Relaxed surfaces of Mn2TaGa (Fm-3m)

Miller indices refer to the conventional cell with roughly a = 6.1 Å. A slab's termination, or an adsorbate's site, needn't be the most stable one. Unless it was free, the lattice is the bulk crystal's, which may come from another functional.

A (110) slab (5 Ga, 10 Mn and 5 Ta atoms, net moment 26.5 μB), relaxed in r2SCAN:
20
Lattice="4.3502 0 0 0 6.152 0 0 0 23.6003" pbc="T T F"
Mn 2.175 1.546 7.443
Mn 2.175 4.606 7.443
Ga 0 0 7.532
Ta 0 3.076 7.475
Ta 2.175 0 9.614
Mn 0 1.605 9.595
Mn 0 4.547 9.595
Ga 2.175 3.076 9.672
Ga 0 0 11.8
Mn 2.175 1.511 11.8
Ta 0 3.076 11.8
Mn 2.175 4.641 11.8
Ga 2.175 3.076 13.928
Ta 2.175 0 13.986
Mn 0 1.605 14.005
Mn 0 4.547 14.005
Ga 0 0 16.068
Ta 0 3.076 16.125
Mn 2.175 1.546 16.157
Mn 2.175 4.606 16.157

A (100) slab (4 Ga, 8 Mn and 4 Ta atoms, net moment 21.5 μB), relaxed in r2SCAN with the first 8 atoms held:
16
Lattice="4.3502 0 0 0 4.3502 0 0 0 25.6661" pbc="T T F"
Ga 0 0 10.526
Ta 2.175 2.175 10.526
Mn 2.175 0 12.064
Mn 0 2.175 12.064
Ta 0 0 13.602
Ga 2.175 2.175 13.602
Mn 2.175 0 15.14
Mn 0 2.175 15.14
Ta 0 0 7.515
Ga 2.175 2.175 7.515
Mn 2.175 0 8.946
Mn 0 2.175 8.946
Ga 0 0 16.673
Ta 2.175 2.175 16.688
Mn 2.175 0 18.285
Mn 0 2.175 18.285

A (331) slab (16 Ga, 32 Mn and 16 Ta atoms, net moment 85.2 μB), relaxed in r2SCAN:
64
Lattice="4.3502 0 0 0 18.9619 0 0 0 26.191" pbc="T T F"
Ta 0 3.309 7.693
Mn 2.175 1.602 7.799
Mn 0 10.865 7.851
Ga 0 0.081 8.252
Ga 2.175 9.318 8.274
Mn 2.175 17.506 8.497
Mn 0 7.857 8.58
Ta 2.175 6.343 8.851
Ta 0 16.013 8.855
Mn 2.175 14.514 9.15
Mn 0 5.013 9.389
Ga 2.175 3.553 9.592
Ga 0 13.007 9.589
Mn 0 2.142 9.846
Mn 2.175 11.509 9.763
Ta 2.175 0.549 10.23
Ta 0 9.935 10.258
Mn 2.175 8.334 10.648
Mn 0 17.898 10.592
Ga 2.175 16.47 10.986
Ga 0 6.983 11.111
Mn 2.175 5.526 11.304
Mn 0 15.017 11.264
Ta 2.175 13.473 11.633
Ta 0 4.011 11.731
Mn 2.175 2.495 12.04
Mn 0 11.956 12.087
Ga 0 1.002 12.341
Ga 2.175 10.459 12.361
Mn 2.175 18.487 12.642
Mn 0 9.019 12.769
Ta 2.175 7.474 13.132
Ta 0 16.977 13.059
Mn 2.175 15.432 13.422
Mn 0 5.964 13.549
Ga 2.175 4.487 13.85
Ga 0 13.992 13.83
Mn 2.175 12.495 14.104
Mn 0 2.994 14.151
Ta 2.175 1.478 14.46
Ta 0 10.977 14.558
Mn 2.175 9.433 14.927
Mn 0 18.925 14.887
Ga 2.175 17.468 15.08
Ga 0 7.98 15.205
Mn 0 16.117 15.543
Mn 2.175 6.553 15.599
Ta 2.175 14.516 15.933
Ta 0 4.94 15.961
Mn 2.175 3.347 16.345
Mn 0 12.942 16.428
Ga 0 1.936 16.599
Ga 2.175 11.443 16.602
Mn 2.175 0.476 16.802
Mn 0 9.937 17.041
Ta 2.175 8.438 17.336
Ta 0 18.107 17.34
Mn 2.175 16.594 17.611
Mn 0 6.944 17.694
Ga 2.175 5.408 17.939
Ga 0 15.133 17.917
Mn 2.175 13.585 18.34
Mn 0 3.887 18.392
Ta 2.175 2.18 18.498

A (210) slab (16 Ga, 32 Mn and 16 Ta atoms, net moment 87.2 μB), relaxed in r2SCAN:
64
Lattice="6.152 0 0 0 13.7564 0 0 0 25.9051" pbc="T T F"
Ga 0 4.197 7.577
Ta 3.076 4.382 7.604
Mn 1.602 2.191 8.125
Mn 4.55 2.191 8.125
Mn 1.483 8.944 8.155
Mn 4.669 8.944 8.155
Ta 0 6.715 8.733
Ta 3.076 0.035 8.792
Ga 0 0.078 8.886
Ga 3.076 6.902 8.875
Mn 1.55 11.687 9.437
Mn 4.602 11.687 9.437
Mn 1.598 4.796 9.556
Mn 4.554 4.796 9.556
Ta 0 2.75 10.228
Ta 3.076 9.612 10.217
Ga 3.076 2.77 10.282
Ga 0 9.662 10.264
Mn 1.627 0.68 10.834
Mn 4.526 0.68 10.834
Mn 1.462 7.517 10.842
Mn 4.69 7.517 10.842
Ta 0 12.396 11.528
Ga 0 5.447 11.6
Ta 3.076 5.502 11.595
Ga 3.076 12.368 11.577
Mn 1.536 3.418 12.287
Mn 4.616 3.418 12.287
Mn 1.557 10.352 12.288
Mn 4.595 10.352 12.288
Ga 0 1.358 12.947
Ta 0 8.274 12.94
Ta 3.076 1.356 12.966
Ga 3.076 8.272 12.958
Mn 1.54 6.212 13.618
Mn 4.612 6.212 13.618
Mn 1.519 13.033 13.617
Mn 4.633 13.033 13.617
Ta 0 4.128 14.31
Ga 3.076 4.182 14.306
Ga 0 11.018 14.328
Ta 3.076 10.99 14.378
Mn 1.614 2.112 15.063
Mn 4.538 2.112 15.063
Mn 1.45 8.949 15.072
Mn 4.703 8.949 15.072
Ga 0 6.859 15.623
Ga 3.076 13.724 15.641
Ta 0 0.017 15.689
Ta 3.076 6.88 15.677
Mn 1.478 4.833 16.349
Mn 4.674 4.833 16.349
Mn 1.526 11.699 16.468
Mn 4.626 11.699 16.468
Ga 0 2.728 17.03
Ga 3.076 9.552 17.019
Ta 0 9.595 17.113
Ta 3.076 2.914 17.173
Mn 1.593 0.685 17.75
Mn 4.559 0.685 17.75
Mn 1.474 7.439 17.78
Mn 4.678 7.439 17.78
Ta 0 5.247 18.301
Ga 3.076 5.433 18.328
